Relaxed structures from a DFT study of Mo at the (11-22)[1-100] symmetric tilt grain boundary in hcp Ru

They can include metastable forms and reference structures, such as a clean host or a free molecule. Learned potentials proposed many of the starting structures, and made any amorphous part.

A periodic cell (MoRu175), relaxed in r2SCAN with the first 24 atoms held:
176
Lattice="9.3673 5.0477 0 0 10.0955 0 0 0 25.3809" pbc="T T T"
Ru 0.763 2.331 0
Ru 1.579 4.855 0
Ru 6.263 4.855 0
Ru 0.763 7.378 0
Ru 5.446 7.378 0
Ru 1.579 9.902 0
Ru 6.263 9.902 0
Ru 5.446 12.426 0
Ru 3.11 3.063 1.249
Ru 3.916 5.587 1.249
Ru 8.599 5.587 1.249
Ru 3.11 8.111 1.249
Ru 7.793 8.111 1.249
Ru 3.916 10.635 1.249
Ru 8.599 10.635 1.249
Ru 7.793 13.159 1.249
Ru 3.11 3.063 24.132
Ru 3.916 5.587 24.132
Ru 8.599 5.587 24.132
Ru 3.11 8.111 24.132
Ru 7.793 8.111 24.132
Ru 3.916 10.635 24.132
Ru 8.599 10.635 24.132
Ru 7.793 13.159 24.132
Ru 1.579 1.249 2.322
Ru 0.761 3.771 2.324
Ru 5.445 3.771 2.324
Ru 1.579 6.295 2.32
Ru 6.262 6.297 2.322
Ru 0.762 8.819 2.325
Ru 5.445 8.819 2.325
Ru 6.263 11.344 2.322
Ru 3.118 4.495 3.506
Ru 7.8 4.496 3.505
Ru 3.905 7.019 3.504
Ru 8.589 7.019 3.504
Ru 3.118 9.544 3.506
Ru 7.802 9.543 3.506
Ru 3.906 12.067 3.504
Ru 8.589 12.067 3.504
Ru 1.56 2.691 4.621
Ru 0.781 5.217 4.621
Ru 5.464 5.216 4.622
Ru 1.561 7.74 4.624
Ru 6.244 7.739 4.622
Ru 0.78 10.264 4.621
Ru 5.464 10.264 4.623
Ru 6.243 12.786 4.622
Ru 3.903 3.429 5.783
Ru 3.12 5.954 5.786
Ru 7.805 5.954 5.785
Ru 3.905 8.474 5.781
Ru 8.588 8.479 5.782
Ru 3.12 11 5.784
Ru 7.803 11.003 5.783
Ru 8.587 13.524 5.78
Ru 0.778 1.618 6.904
Ru 1.563 4.141 6.902
Ru 6.243 4.138 6.903
Ru 0.778 6.661 6.906
Ru 5.463 6.665 6.903
Ru 1.559 9.181 6.901
Ru 6.244 9.187 6.903
Ru 5.462 11.711 6.907
Ru 3.119 2.354 8.072
Ru 3.903 4.877 8.063
Ru 8.584 4.878 8.065
Ru 3.123 7.402 8.067
Ru 7.803 7.402 8.063
Ru 3.902 9.926 8.069
Ru 8.582 9.927 8.067
Ru 7.807 12.449 8.066
Ru 0.774 3.07 9.188
Ru 5.456 3.072 9.186
Ru 1.567 5.588 9.187
Ru 6.241 5.597 9.178
Ru 0.777 8.118 9.179
Ru 5.462 8.123 9.183
Ru 1.573 10.637 9.171
Ru 6.252 10.644 9.185
Ru 3.111 3.794 10.371
Ru 3.922 6.33 10.368
Ru 8.579 6.318 10.357
Ru 3.104 8.847 10.371
Ru 7.793 8.844 10.372
Ru 3.922 11.363 10.361
Ru 8.604 11.375 10.356
Ru 7.784 13.891 10.365
Ru 0.753 4.53 11.438
Ru 5.455 4.508 11.444
Ru 1.585 7.034 11.44
Ru 6.256 7.03 11.444
Ru 0.763 9.547 11.426
Ru 5.452 9.553 11.445
Ru 6.258 12.077 11.443
Mo 1.553 1.976 11.473
Ru 3.947 2.721 12.709
Ru 3.104 5.236 12.691
Ru 7.796 5.241 12.689
Ru 3.927 7.753 12.697
Ru 8.601 7.765 12.692
Ru 3.126 10.276 12.701
Ru 7.791 10.289 12.689
Ru 8.604 12.806 12.699
Ru 0.774 4.505 13.936
Ru 5.465 4.512 13.942
Ru 1.579 7.032 13.941
Ru 6.263 7.03 13.945
Ru 0.781 9.562 13.928
Ru 5.461 9.552 13.943
Ru 6.274 12.08 13.945
Ru 1.593 1.992 13.954
Ru 3.12 3.804 15.021
Ru 3.929 6.326 15.019
Ru 8.612 6.32 15.016
Ru 3.111 8.846 15.021
Ru 7.795 8.847 15.023
Ru 3.929 11.371 15.016
Ru 8.614 11.37 15.017
Ru 7.798 13.894 15.019
Ru 0.777 3.079 16.206
Ru 5.467 3.076 16.198
Ru 1.571 5.598 16.199
Ru 6.255 5.599 16.201
Ru 0.781 8.123 16.194
Ru 5.466 8.122 16.199
Ru 1.571 10.641 16.207
Ru 6.254 10.644 16.201
Ru 3.127 2.356 17.315
Ru 3.91 4.878 17.318
Ru 8.594 4.88 17.316
Ru 3.128 7.402 17.316
Ru 7.811 7.404 17.315
Ru 3.911 9.927 17.318
Ru 8.594 9.927 17.317
Ru 7.812 12.451 17.314
Ru 0.783 1.62 18.478
Ru 1.567 4.143 18.48
Ru 6.25 4.141 18.478
Ru 0.784 6.666 18.476
Ru 5.466 6.666 18.478
Ru 1.565 9.191 18.475
Ru 6.25 9.19 18.478
Ru 5.467 11.713 18.477
Ru 3.909 3.43 19.599
Ru 3.125 5.955 19.599
Ru 7.809 5.954 19.599
Ru 3.908 8.478 19.599
Ru 8.592 8.477 19.599
Ru 3.125 11.002 19.598
Ru 7.809 11.002 19.598
Ru 8.592 13.525 19.599
Ru 1.564 2.692 20.761
Ru 0.783 5.216 20.759
Ru 5.467 5.216 20.76
Ru 1.565 7.739 20.761
Ru 6.248 7.739 20.761
Ru 0.784 10.264 20.759
Ru 5.467 10.264 20.759
Ru 6.249 12.787 20.761
Ru 3.121 4.497 21.876
Ru 7.805 4.497 21.875
Ru 3.909 7.02 21.878
Ru 8.593 7.02 21.877
Ru 3.121 9.544 21.876
Ru 7.804 9.545 21.876
Ru 3.909 12.068 21.877
Ru 8.593 12.068 21.877
Ru 1.581 1.25 23.058
Ru 0.763 3.773 23.057
Ru 5.447 3.773 23.057
Ru 1.581 6.298 23.058
Ru 6.264 6.298 23.058
Ru 0.763 8.821 23.057
Ru 5.447 8.821 23.057
Ru 6.264 11.346 23.058

A periodic cell (MoRu175), relaxed in r2SCAN with the first 24 atoms held:
176
Lattice="9.3673 5.0477 0 0 10.0955 0 0 0 25.3809" pbc="T T T"
Ru 0.763 2.331 0
Ru 1.579 4.855 0
Ru 6.263 4.855 0
Ru 0.763 7.378 0
Ru 5.446 7.378 0
Ru 1.579 9.902 0
Ru 6.263 9.902 0
Ru 5.446 12.426 0
Ru 3.11 3.063 1.249
Ru 3.916 5.587 1.249
Ru 8.599 5.587 1.249
Ru 3.11 8.111 1.249
Ru 7.793 8.111 1.249
Ru 3.916 10.635 1.249
Ru 8.599 10.635 1.249
Ru 7.793 13.159 1.249
Ru 3.11 3.063 24.132
Ru 3.916 5.587 24.132
Ru 8.599 5.587 24.132
Ru 3.11 8.111 24.132
Ru 7.793 8.111 24.132
Ru 3.916 10.635 24.132
Ru 8.599 10.635 24.132
Ru 7.793 13.159 24.132
Ru 1.579 1.25 2.322
Ru 0.762 3.771 2.325
Ru 5.446 3.771 2.324
Ru 1.58 6.297 2.322
Ru 6.263 6.297 2.322
Ru 0.761 8.82 2.324
Ru 5.446 8.82 2.325
Ru 6.263 11.344 2.322
Ru 3.119 4.496 3.504
Ru 7.803 4.495 3.505
Ru 3.907 7.019 3.506
Ru 8.591 7.018 3.504
Ru 3.118 9.542 3.503
Ru 7.802 9.543 3.505
Ru 3.906 12.066 3.503
Ru 8.59 12.065 3.504
Ru 1.563 2.693 4.622
Ru 0.78 5.218 4.621
Ru 5.465 5.216 4.625
Ru 1.561 7.738 4.622
Ru 6.247 7.736 4.622
Ru 0.784 10.264 4.625
Ru 5.465 10.263 4.623
Ru 6.245 12.786 4.623
Ru 3.91 3.431 5.777
Ru 3.121 5.948 5.783
Ru 7.807 5.954 5.78
Ru 3.904 8.469 5.777
Ru 8.589 8.475 5.78
Ru 3.124 11.001 5.782
Ru 7.807 11 5.784
Ru 8.59 13.523 5.781
Ru 0.78 1.617 6.907
Ru 1.556 4.147 6.905
Ru 6.249 4.142 6.899
Ru 0.785 6.665 6.907
Ru 5.464 6.663 6.907
Ru 1.564 9.186 6.906
Ru 6.246 9.187 6.907
Ru 5.464 11.713 6.911
Ru 3.121 2.35 8.062
Ru 3.905 4.866 8.072
Ru 8.582 4.876 8.062
Ru 3.127 7.398 8.067
Ru 7.811 7.403 8.066
Ru 3.912 9.916 8.058
Ru 8.597 9.921 8.064
Ru 7.807 12.448 8.066
Ru 0.786 3.071 9.19
Ru 5.471 3.075 9.186
Ru 1.566 5.598 9.18
Ru 6.25 5.604 9.185
Ru 0.778 8.122 9.187
Ru 5.463 8.123 9.188
Ru 1.556 10.644 9.185
Ru 6.254 10.637 9.179
Ru 3.103 3.803 10.374
Ru 3.934 6.319 10.367
Ru 8.61 6.321 10.365
Ru 3.108 8.832 10.363
Ru 7.793 8.842 10.369
Mo 3.922 11.366 10.371
Ru 8.607 11.369 10.367
Ru 7.794 13.893 10.366
Ru 1.558 1.979 11.445
Ru 0.766 4.509 11.442
Ru 5.455 4.502 11.444
Ru 1.574 7.026 11.447
Ru 6.257 7.021 11.443
Ru 5.469 9.549 11.45
Ru 0.777 9.555 11.443
Ru 6.278 12.089 11.453
Ru 3.929 2.725 12.713
Ru 3.11 5.244 12.694
Ru 7.794 5.239 12.696
Ru 3.928 7.768 12.687
Ru 8.603 7.763 12.702
Ru 3.105 10.282 12.7
Ru 7.794 10.291 12.698
Ru 8.614 12.811 12.696
Ru 1.583 1.985 13.943
Ru 0.771 4.509 13.941
Ru 5.458 4.513 13.943
Ru 1.575 7.032 13.942
Ru 6.264 7.034 13.94
Ru 0.766 9.557 13.945
Ru 5.449 9.559 13.946
Ru 6.256 12.082 13.946
Ru 3.106 3.802 15.022
Ru 3.926 6.322 15.022
Ru 8.606 6.323 15.021
Ru 3.107 8.84 15.021
Ru 7.791 8.846 15.019
Ru 3.921 11.372 15.023
Ru 8.609 11.37 15.021
Ru 7.791 13.893 15.019
Ru 0.778 3.075 16.198
Ru 5.463 3.078 16.201
Ru 1.567 5.599 16.199
Ru 6.252 5.601 16.201
Ru 0.778 8.123 16.2
Ru 5.463 8.123 16.198
Ru 1.568 10.646 16.202
Ru 6.251 10.646 16.201
Ru 3.123 2.356 17.318
Ru 3.905 4.881 17.318
Ru 8.589 4.88 17.318
Ru 3.124 7.405 17.314
Ru 7.807 7.405 17.317
Ru 3.906 9.928 17.32
Ru 8.589 9.928 17.317
Ru 7.808 12.452 17.317
Ru 0.78 1.619 18.477
Ru 1.563 4.142 18.478
Ru 6.247 4.142 18.478
Ru 0.781 6.666 18.478
Ru 5.464 6.667 18.478
Ru 1.563 9.19 18.478
Ru 6.247 9.19 18.479
Ru 5.464 11.715 18.477
Ru 3.906 3.43 19.6
Ru 3.123 5.954 19.599
Ru 7.807 5.954 19.599
Ru 3.906 8.478 19.599
Ru 8.59 8.478 19.6
Ru 3.123 11.002 19.6
Ru 7.807 11.002 19.599
Ru 8.59 13.525 19.599
Ru 1.563 2.692 20.76
Ru 0.781 5.217 20.76
Ru 5.465 5.217 20.759
Ru 1.563 7.74 20.761
Ru 6.246 7.74 20.761
Ru 0.782 10.264 20.76
Ru 5.465 10.264 20.76
Ru 6.246 12.788 20.761
Ru 3.12 4.497 21.876
Ru 7.803 4.497 21.876
Ru 3.908 7.02 21.878
Ru 8.592 7.02 21.878
Ru 3.12 9.545 21.876
Ru 7.803 9.545 21.876
Ru 3.908 12.068 21.877
Ru 8.592 12.068 21.877
Ru 1.58 1.25 23.058
Ru 0.763 3.773 23.057
Ru 5.446 3.773 23.057
Ru 1.58 6.298 23.058
Ru 6.263 6.298 23.058
Ru 0.763 8.821 23.057
Ru 5.446 8.82 23.057
Ru 6.264 11.346 23.058

A periodic cell (MoRu175), relaxed in r2SCAN with the first 24 atoms held:
176
Lattice="9.3673 5.0477 0 0 10.0955 0 0 0 25.3809" pbc="T T T"
Ru 0.763 2.331 0
Ru 1.579 4.855 0
Ru 6.263 4.855 0
Ru 0.763 7.378 0
Ru 5.446 7.378 0
Ru 1.579 9.902 0
Ru 6.263 9.902 0
Ru 5.446 12.426 0
Ru 3.11 3.063 1.249
Ru 3.916 5.587 1.249
Ru 8.599 5.587 1.249
Ru 3.11 8.111 1.249
Ru 7.793 8.111 1.249
Ru 3.916 10.635 1.249
Ru 8.599 10.635 1.249
Ru 7.793 13.159 1.249
Ru 3.11 3.063 24.132
Ru 3.916 5.587 24.132
Ru 8.599 5.587 24.132
Ru 3.11 8.111 24.132
Ru 7.793 8.111 24.132
Ru 3.916 10.635 24.132
Ru 8.599 10.635 24.132
Ru 7.793 13.159 24.132
Ru 1.58 1.249 2.322
Ru 0.762 3.771 2.324
Ru 5.446 3.771 2.325
Ru 1.579 6.297 2.321
Ru 6.263 6.296 2.322
Ru 0.762 8.819 2.325
Ru 5.446 8.819 2.325
Ru 6.263 11.344 2.321
Ru 3.119 4.495 3.505
Ru 7.803 4.496 3.505
Ru 3.907 7.018 3.503
Ru 8.59 7.019 3.503
Ru 3.119 9.544 3.505
Ru 7.802 9.544 3.505
Ru 3.907 12.067 3.504
Ru 8.591 12.066 3.504
Ru 1.562 2.692 4.622
Ru 0.783 5.217 4.624
Ru 5.465 5.216 4.623
Ru 1.562 7.74 4.623
Ru 6.245 7.739 4.622
Ru 0.782 10.265 4.623
Ru 5.466 10.265 4.623
Ru 6.246 12.787 4.622
Ru 3.905 3.429 5.781
Ru 3.123 5.955 5.783
Ru 7.806 5.954 5.783
Ru 3.907 8.477 5.784
Ru 8.59 8.477 5.781
Ru 3.122 11.001 5.782
Ru 7.806 11.001 5.783
Ru 8.588 13.524 5.781
Ru 0.782 1.618 6.907
Ru 1.565 4.142 6.906
Ru 6.246 4.139 6.906
Ru 0.78 6.666 6.905
Ru 5.465 6.664 6.909
Ru 1.562 9.187 6.902
Ru 6.248 9.186 6.903
Ru 5.464 11.712 6.906
Ru 3.124 2.354 8.063
Ru 3.907 4.877 8.063
Ru 8.587 4.877 8.063
Ru 3.123 7.399 8.066
Ru 7.809 7.403 8.062
Ru 3.903 9.919 8.062
Ru 8.589 9.924 8.063
Ru 7.809 12.449 8.065
Ru 0.78 3.076 9.188
Ru 5.463 3.073 9.191
Ru 1.563 5.603 9.187
Ru 6.251 5.602 9.18
Ru 0.783 8.124 9.183
Ru 5.462 8.124 9.186
Ru 1.567 10.644 9.183
Ru 6.251 10.646 9.182
Ru 3.107 3.791 10.371
Ru 3.924 6.314 10.368
Ru 8.602 6.323 10.36
Ru 3.108 8.841 10.369
Ru 7.793 8.849 10.365
Ru 3.926 11.361 10.352
Ru 8.617 11.367 10.361
Ru 7.79 13.892 10.364
Ru 1.558 1.977 11.439
Ru 0.778 4.507 11.444
Ru 5.471 4.514 11.435
Ru 1.573 7.035 11.439
Ru 6.263 7.043 11.441
Ru 0.763 9.555 11.44
Ru 5.454 9.558 11.442
Ru 6.263 12.076 11.438
Mo 3.932 2.709 12.692
Ru 7.793 5.242 12.692
Ru 3.109 5.262 12.691
Ru 3.932 7.769 12.693
Ru 8.608 7.764 12.693
Ru 3.097 10.275 12.692
Ru 7.795 10.289 12.692
Ru 8.606 12.808 12.692
Ru 1.56 1.979 13.942
Ru 0.778 4.507 13.937
Ru 5.47 4.514 13.946
Ru 1.575 7.037 13.942
Ru 6.264 7.045 13.94
Ru 0.763 9.556 13.941
Ru 5.454 9.559 13.939
Ru 6.265 12.078 13.944
Ru 3.107 3.79 15.013
Ru 3.924 6.314 15.014
Ru 8.603 6.322 15.022
Ru 3.108 8.84 15.016
Ru 7.793 8.848 15.019
Ru 3.927 11.36 15.03
Ru 8.617 11.367 15.022
Ru 7.79 13.891 15.02
Ru 0.779 3.076 16.195
Ru 5.462 3.073 16.191
Ru 1.563 5.604 16.195
Ru 6.251 5.602 16.201
Ru 0.782 8.125 16.2
Ru 5.461 8.124 16.197
Ru 1.567 10.645 16.198
Ru 6.251 10.646 16.199
Ru 3.124 2.355 17.318
Ru 3.908 4.879 17.319
Ru 8.588 4.879 17.318
Ru 3.123 7.4 17.316
Ru 7.808 7.404 17.319
Ru 3.904 9.92 17.32
Ru 8.59 9.926 17.318
Ru 7.808 12.45 17.316
Ru 0.781 1.619 18.475
Ru 1.565 4.144 18.476
Ru 6.246 4.141 18.476
Ru 0.78 6.667 18.477
Ru 5.465 6.665 18.474
Ru 1.562 9.189 18.479
Ru 6.248 9.188 18.479
Ru 5.464 11.713 18.477
Ru 3.906 3.429 19.599
Ru 3.124 5.954 19.599
Ru 7.807 5.953 19.599
Ru 3.907 8.478 19.597
Ru 8.591 8.477 19.599
Ru 3.123 11 19.599
Ru 7.807 11.001 19.599
Ru 8.589 13.524 19.599
Ru 1.563 2.692 20.76
Ru 0.782 5.216 20.758
Ru 5.465 5.215 20.759
Ru 1.563 7.74 20.76
Ru 6.246 7.739 20.76
Ru 0.781 10.264 20.76
Ru 5.465 10.264 20.759
Ru 6.247 12.787 20.76
Ru 3.119 4.496 21.876
Ru 7.803 4.497 21.876
Ru 3.909 7.018 21.878
Ru 8.592 7.02 21.877
Ru 3.12 9.544 21.876
Ru 7.803 9.545 21.876
Ru 3.908 12.068 21.877
Ru 8.592 12.067 21.877
Ru 1.58 1.25 23.058
Ru 0.762 3.772 23.057
Ru 5.446 3.772 23.056
Ru 1.58 6.298 23.058
Ru 6.264 6.298 23.058
Ru 0.763 8.821 23.057
Ru 5.446 8.82 23.057
Ru 6.263 11.346 23.058

A periodic cell (MoRu175), relaxed in r2SCAN with the first 24 atoms held:
176
Lattice="9.3673 5.0477 0 0 10.0955 0 0 0 25.3809" pbc="T T T"
Ru 0.763 2.331 0
Ru 1.579 4.855 0
Ru 6.263 4.855 0
Ru 0.763 7.378 0
Ru 5.446 7.378 0
Ru 1.579 9.902 0
Ru 6.263 9.902 0
Ru 5.446 12.426 0
Ru 3.11 3.063 1.249
Ru 3.916 5.587 1.249
Ru 8.599 5.587 1.249
Ru 3.11 8.111 1.249
Ru 7.793 8.111 1.249
Ru 3.916 10.635 1.249
Ru 8.599 10.635 1.249
Ru 7.793 13.159 1.249
Ru 3.11 3.063 24.132
Ru 3.916 5.587 24.132
Ru 8.599 5.587 24.132
Ru 3.11 8.111 24.132
Ru 7.793 8.111 24.132
Ru 3.916 10.635 24.132
Ru 8.599 10.635 24.132
Ru 7.793 13.159 24.132
Ru 1.58 1.248 2.32
Ru 0.762 3.772 2.323
Ru 5.445 3.771 2.325
Ru 1.579 6.297 2.32
Ru 6.263 6.296 2.321
Ru 0.762 8.819 2.327
Ru 5.446 8.819 2.324
Ru 6.263 11.344 2.321
Ru 3.117 4.498 3.506
Ru 7.801 4.495 3.504
Ru 3.908 7.02 3.503
Ru 8.591 7.018 3.504
Ru 3.119 9.543 3.505
Ru 7.803 9.544 3.506
Ru 3.905 12.068 3.506
Ru 8.589 12.067 3.506
Ru 1.56 2.692 4.62
Ru 0.777 5.22 4.616
Ru 5.465 5.216 4.621
Ru 1.563 7.736 4.622
Ru 6.245 7.739 4.622
Ru 0.783 10.259 4.619
Ru 5.466 10.264 4.621
Ru 6.245 12.789 4.619
Ru 3.906 3.431 5.782
Ru 3.13 5.962 5.786
Ru 7.806 5.955 5.786
Ru 3.902 8.479 5.783
Ru 8.589 8.478 5.787
Ru 3.123 11.003 5.786
Ru 7.804 11.006 5.78
Ru 8.589 13.525 5.782
Ru 0.774 1.611 6.899
Ru 1.567 4.142 6.898
Ru 6.245 4.141 6.905
Ru 0.781 6.657 6.913
Ru 5.457 6.663 6.906
Ru 1.562 9.187 6.905
Ru 6.247 9.188 6.903
Ru 5.471 11.712 6.902
Ru 3.14 2.355 8.068
Ru 3.898 4.876 8.071
Ru 8.589 4.88 8.068
Ru 3.127 7.407 8.062
Ru 7.799 7.396 8.06
Ru 3.909 9.925 8.068
Ru 8.581 9.926 8.067
Ru 7.808 12.46 8.068
Mo 0.777 3.074 9.19
Ru 5.461 3.076 9.188
Ru 1.573 5.61 9.191
Ru 6.25 5.597 9.188
Ru 0.771 8.125 9.186
Ru 5.465 8.123 9.189
Ru 1.575 10.636 9.178
Ru 6.25 10.648 9.185
Ru 3.116 3.792 10.373
Ru 3.926 6.321 10.368
Ru 8.599 6.319 10.367
Ru 3.109 8.843 10.375
Ru 7.782 8.854 10.381
Ru 3.918 11.374 10.366
Ru 8.609 11.367 10.368
Ru 7.792 13.886 10.371
Ru 1.577 7.038 11.445
Ru 6.26 7.031 11.448
Ru 0.768 9.565 11.439
Ru 5.445 9.557 11.445
Ru 6.259 12.077 11.445
Ru 1.575 1.982 11.456
Ru 0.761 4.521 11.454
Ru 5.462 4.508 11.451
Ru 3.929 2.712 12.695
Ru 3.109 5.24 12.696
Ru 7.791 5.236 12.699
Ru 3.923 7.761 12.696
Ru 8.611 7.761 12.692
Ru 3.112 10.281 12.695
Ru 7.79 10.289 12.693
Ru 8.609 12.81 12.695
Ru 5.454 4.507 13.946
Ru 1.577 7.029 13.943
Ru 6.261 7.031 13.944
Ru 0.773 9.554 13.942
Ru 5.453 9.554 13.945
Ru 6.262 12.077 13.945
Ru 1.579 1.982 13.954
Ru 0.773 4.505 13.952
Ru 3.11 3.796 15.018
Ru 3.924 6.322 15.021
Ru 8.61 6.32 15.018
Ru 3.106 8.843 15.021
Ru 7.791 8.844 15.018
Ru 3.925 11.369 15.022
Ru 8.609 11.37 15.023
Ru 7.792 13.891 15.017
Ru 0.78 3.073 16.197
Ru 5.463 3.073 16.2
Ru 1.569 5.598 16.203
Ru 6.251 5.596 16.2
Ru 0.779 8.121 16.2
Ru 5.463 8.121 16.199
Ru 1.567 10.643 16.203
Ru 6.252 10.644 16.2
Ru 3.125 2.354 17.317
Ru 3.906 4.878 17.317
Ru 8.59 4.878 17.317
Ru 3.125 7.403 17.317
Ru 7.809 7.402 17.316
Ru 3.907 9.926 17.318
Ru 8.589 9.924 17.317
Ru 7.808 12.45 17.317
Ru 0.781 1.617 18.479
Ru 1.564 4.14 18.478
Ru 6.248 4.14 18.479
Ru 0.781 6.664 18.478
Ru 5.465 6.664 18.477
Ru 1.564 9.188 18.479
Ru 6.248 9.187 18.478
Ru 5.465 11.712 18.477
Ru 3.907 3.429 19.599
Ru 3.124 5.953 19.599
Ru 7.807 5.953 19.599
Ru 3.907 8.476 19.6
Ru 8.591 8.476 19.599
Ru 3.124 11.001 19.599
Ru 7.807 11 19.599
Ru 8.59 13.524 19.6
Ru 1.563 2.691 20.761
Ru 0.782 5.215 20.76
Ru 5.465 5.215 20.76
Ru 1.563 7.738 20.761
Ru 6.247 7.738 20.761
Ru 0.782 10.263 20.76
Ru 5.466 10.263 20.76
Ru 6.247 12.786 20.761
Ru 3.12 4.496 21.876
Ru 7.803 4.496 21.876
Ru 3.909 7.02 21.878
Ru 8.592 7.019 21.877
Ru 3.12 9.544 21.876
Ru 7.803 9.544 21.876
Ru 3.909 12.067 21.877
Ru 8.592 12.067 21.878
Ru 1.58 1.25 23.058
Ru 0.763 3.772 23.057
Ru 5.446 3.772 23.057
Ru 1.58 6.298 23.059
Ru 6.264 6.298 23.058
Ru 0.763 8.82 23.057
Ru 5.446 8.82 23.057
Ru 6.264 11.345 23.058

A slab (MoRu175, net moment 0.1 μB), relaxed in r2SCAN with the first 24 atoms held:
176
Lattice="9.3673 5.0477 0 0 10.0955 0 0 0 36.82" pbc="T T F"
Ru 3.11 3.058 16.586
Ru 3.917 5.582 16.586
Ru 8.601 5.582 16.586
Ru 3.11 8.106 16.586
Ru 7.793 8.106 16.586
Ru 3.917 10.629 16.586
Ru 8.601 10.63 16.586
Ru 7.793 13.153 16.586
Ru 0.765 2.327 17.836
Ru 1.579 4.851 17.836
Ru 6.262 4.851 17.836
Ru 0.765 7.375 17.836
Ru 5.448 7.375 17.836
Ru 1.579 9.899 17.836
Ru 6.262 9.899 17.836
Ru 5.448 12.423 17.836
Ru 3.112 3.066 19.086
Ru 3.915 5.59 19.086
Ru 8.599 5.59 19.086
Ru 3.112 8.114 19.086
Ru 7.795 8.114 19.086
Ru 3.915 10.637 19.086
Ru 8.599 10.637 19.086
Ru 7.795 13.161 19.086
Ru 1.539 1.993 6.498
Ru 0.804 4.513 6.497
Ru 5.488 4.513 6.497
Ru 1.539 7.041 6.498
Ru 6.223 7.041 6.498
Ru 0.804 9.56 6.497
Ru 5.488 9.56 6.497
Ru 6.223 12.088 6.498
Ru 3.142 3.807 7.473
Ru 3.887 6.331 7.472
Ru 8.57 6.331 7.472
Ru 3.142 8.855 7.473
Ru 7.825 8.855 7.473
Ru 3.887 11.379 7.472
Ru 8.571 11.379 7.472
Ru 7.825 13.903 7.473
Ru 0.764 3.061 8.645
Ru 5.447 3.061 8.645
Ru 1.58 5.585 8.644
Ru 6.264 5.585 8.644
Ru 0.764 8.108 8.645
Ru 5.447 8.108 8.645
Ru 1.58 10.633 8.644
Ru 6.264 10.633 8.644
Ru 3.132 2.359 9.763
Ru 3.895 4.882 9.761
Ru 8.579 4.882 9.761
Ru 3.132 7.407 9.763
Ru 7.815 7.407 9.763
Ru 3.895 9.93 9.761
Ru 8.579 9.93 9.761
Ru 7.815 12.454 9.763
Ru 0.779 1.607 10.931
Ru 1.565 4.131 10.931
Ru 6.249 4.131 10.931
Ru 0.779 6.655 10.931
Ru 5.463 6.655 10.931
Ru 1.565 9.178 10.931
Ru 6.249 9.178 10.931
Ru 5.463 11.703 10.931
Ru 3.905 3.428 12.053
Ru 3.122 5.951 12.052
Ru 7.806 5.951 12.052
Ru 3.906 8.475 12.053
Ru 8.589 8.475 12.053
Ru 3.122 10.999 12.052
Ru 7.806 10.999 12.052
Ru 8.589 13.523 12.053
Ru 1.561 2.684 13.21
Ru 0.783 5.208 13.21
Ru 5.466 5.208 13.21
Ru 1.561 7.731 13.21
Ru 6.245 7.731 13.21
Ru 0.783 10.256 13.21
Ru 5.466 10.256 13.21
Ru 6.245 12.779 13.21
Ru 3.119 4.49 14.332
Ru 7.803 4.49 14.332
Ru 3.91 7.013 14.333
Ru 8.593 7.013 14.333
Ru 3.119 9.538 14.332
Ru 7.803 9.538 14.332
Ru 3.91 12.06 14.333
Ru 8.593 12.06 14.333
Ru 1.579 1.245 15.513
Ru 0.765 3.768 15.511
Ru 5.448 3.768 15.511
Ru 1.58 6.293 15.513
Ru 6.263 6.293 15.513
Ru 0.765 8.816 15.511
Ru 5.449 8.816 15.511
Ru 6.263 11.341 15.513
Ru 1.581 1.255 20.163
Ru 0.763 3.777 20.164
Ru 5.446 3.777 20.164
Ru 1.581 6.303 20.162
Ru 6.264 6.303 20.163
Ru 0.762 8.826 20.164
Ru 5.447 8.826 20.164
Ru 6.264 11.35 20.162
Ru 3.121 4.498 21.343
Ru 7.805 4.497 21.343
Ru 3.909 7.021 21.345
Ru 8.593 7.021 21.342
Ru 3.12 9.545 21.343
Ru 7.804 9.545 21.343
Ru 3.908 12.068 21.343
Ru 8.591 12.068 21.343
Ru 1.564 2.695 22.461
Ru 0.781 5.219 22.46
Ru 5.466 5.217 22.463
Ru 1.562 7.74 22.461
Ru 6.247 7.739 22.46
Ru 0.783 10.266 22.463
Ru 5.465 10.264 22.463
Ru 6.247 12.788 22.461
Ru 3.911 3.429 23.613
Ru 3.119 5.948 23.62
Ru 7.806 5.952 23.616
Ru 3.904 8.471 23.618
Ru 8.591 8.474 23.616
Ru 3.123 11.001 23.619
Ru 7.805 10.998 23.621
Ru 8.591 13.522 23.618
Ru 6.244 4.158 24.748
Ru 0.783 1.631 24.758
Ru 1.553 4.16 24.757
Ru 0.788 6.679 24.756
Ru 5.467 6.678 24.756
Ru 1.559 9.205 24.755
Ru 6.243 9.204 24.758
Ru 5.465 11.728 24.76
Ru 3.115 2.351 25.888
Ru 3.909 4.86 25.896
Ru 8.582 4.868 25.885
Ru 3.121 7.389 25.892
Ru 7.805 7.393 25.888
Ru 3.917 9.909 25.883
Ru 8.602 9.912 25.887
Ru 7.801 12.438 25.889
Ru 0.798 3.086 27.059
Ru 5.481 3.09 27.061
Ru 1.548 5.617 27.05
Ru 6.238 5.621 27.052
Ru 0.786 8.138 27.05
Ru 5.475 8.138 27.05
Ru 1.544 10.661 27.064
Ru 6.238 10.657 27.054
Ru 3.097 3.803 28.18
Ru 3.933 6.316 28.169
Ru 8.604 6.319 28.177
Ru 3.097 8.837 28.168
Ru 7.788 8.842 28.169
Mo 3.92 11.357 28.206
Ru 8.602 11.368 28.171
Ru 7.792 13.889 28.175
Ru 0.793 4.535 29.348
Ru 5.482 4.537 29.341
Ru 6.227 7.046 29.343
Ru 0.799 9.581 29.343
Ru 1.533 2.006 29.363
Ru 1.539 7.051 29.35
Ru 5.496 9.56 29.358
Ru 6.231 12.129 29.377
Ru 3.886 2.733 30.342
Ru 7.832 5.245 30.326
Ru 3.151 5.266 30.32
Ru 3.87 7.792 30.316
Ru 8.543 7.787 30.323
Ru 3.142 10.302 30.34
Ru 7.831 10.299 30.322
Ru 8.583 12.819 30.319
